Relaxed crystal structures

Rb2TcI6 (P21/c), relaxed in r2SCAN+rVV10:
{"group": "P2_1/n", "cell": {"a": 7.822, "b": 7.832, "c": 11.613, "beta": 90.47}, "sites": [["Tc", "2a", 0, 0, 0], ["Rb", "4e", 0.5108, -0.0218, 0.2497], ["I", "4e", 0.0226, -0.0059, 0.2365], ["I", "4e", 0.2099, 0.2799, -0.0067], ["I", "4e", 0.2796, -0.21, -0.0117]]}

RbTcN2 (I-42d), relaxed in r2SCAN+rVV10:
{"group": "I-42d", "cell": {"a": 5.91, "c": 8.353}, "sites": [["Tc", "4a", 0, 0, 0], ["Rb", "4b", 0, 0, 0.5], ["N", "8d", 0.0674, 0.25, 0.125]]}

RbTc2O3F3 (Fdd2), relaxed in r2SCAN+rVV10:
{"group": "Fdd2", "cell": {"a": 10.333, "b": 10.313, "c": 10.385}, "sites": [["Rb", "8a", 0, 0, 0.5], ["Tc", "16b", 0.1177, 0.1201, 0.1253], ["O", "16b", 0.172, 0.0025, -0.0034], ["O", "8a", 0, 0, 0.1934], ["F", "16b", -0.0004, 0.2119, -0.0023], ["F", "8a", 0, 0, 0.7923]]}

RbTcF5 (C2/c), relaxed in r2SCAN+rVV10:
{"group": "C2/c", "cell": {"a": 7.682, "b": 7.753, "c": 7.589, "beta": 94.43}, "sites": [["Tc", "4a", 0, 0, 0], ["Rb", "4e", 0, 0.4629, 0.25], ["F", "4e", 0, 0.0832, 0.25], ["F", "8f", -0.0741, 0.2262, -0.0732], ["F", "8f", 0.2397, 0.0651, -0.008]]}

RbTcCl5 (C2/c), relaxed in r2SCAN+rVV10:
{"group": "C2/c", "cell": {"a": 8.212, "b": 10.963, "c": 8.855, "beta": 102.46}, "sites": [["Tc", "4a", 0, 0, 0], ["Rb", "4e", 0, 0.3824, 0.25], ["Cl", "4e", 0, 0.0877, 0.25], ["Cl", "8f", -0.1056, 0.1867, -0.1019], ["Cl", "8f", 0.2707, 0.0762, 0.0193]]}

RbMn2TcN4 (I-42m), relaxed in r2SCAN+rVV10:
{"group": "I-42m", "cell": {"a": 5.399, "c": 7.625}, "sites": [["Tc", "2a", 0, 0, 0], ["Rb", "2b", 0, 0, 0.5], ["Mn", "4d", 0, 0.5, 0.25], ["N", "8i", 0.1859, 0.1859, 0.1504]]}

RbMn2TcN4 (I-42m), relaxed in PBE0:
{"group": "I-42m", "cell": {"a": 5.475, "c": 7.749}, "sites": [["Tc", "2a", 0, 0, 0], ["Rb", "2b", 0, 0, 0.5], ["Mn", "4d", 0, 0.5, 0.25], ["N", "8i", 0.1837, 0.1837, 0.1418]]}

RbTcF4 (C2/c), relaxed in r2SCAN+rVV10:
{"group": "C2/c", "cell": {"a": 13.645, "b": 5.506, "c": 5.137, "beta": 108.41}, "sites": [["Tc", "4c", 0.25, 0.25, 0], ["Rb", "4e", 0, 0.2366, 0.25], ["F", "8f", 0.2878, 0.5808, 0.1889], ["F", "8f", 0.397, 0.1797, 0.174]]}

RbTcF4 (C2/c), relaxed in r2SCAN+rVV10:
{"group": "C2/c", "cell": {"a": 15.908, "b": 4.895, "c": 6.619, "beta": 129.61}, "sites": [["Tc", "4c", 0.25, 0.25, 0], ["Rb", "4e", 0, 0.1722, 0.25], ["F", "8f", 0.2986, 0.5702, 0.2343], ["F", "8f", 0.4035, 0.1425, 0.2379]]}

RbTcF4 (C2/c), relaxed in PBE0:
{"group": "C2/c", "cell": {"a": 14.191, "b": 5.876, "c": 6.013, "beta": 118.23}, "sites": [["Tc", "4c", 0.25, 0.25, 0], ["Rb", "4e", 0, 0.2321, 0.25], ["F", "8f", 0.3222, 0.5678, 0.35], ["F", "8f", 0.3859, 0.1199, 0.2421]]}

Rb2TcNCl5 (Pnma), relaxed in r2SCAN+rVV10:
{"group": "Pnma", "cell": {"a": 13.603, "b": 9.85, "c": 6.913}, "sites": [["Rb", "8d", 0.3573, 0.0011, 0.1949], ["Tc", "4c", 0.094, 0.25, 0.1815], ["N", "4c", 0.0056, 0.25, 0.0267], ["Cl", "4c", 0.2482, 0.25, 0.4358], ["Cl", "4c", 0.2265, 0.25, 0.9568], ["Cl", "4c", 0.0005, 0.25, 0.4727], ["Cl", "8d", 0.107, 0.0095, 0.2042]]}
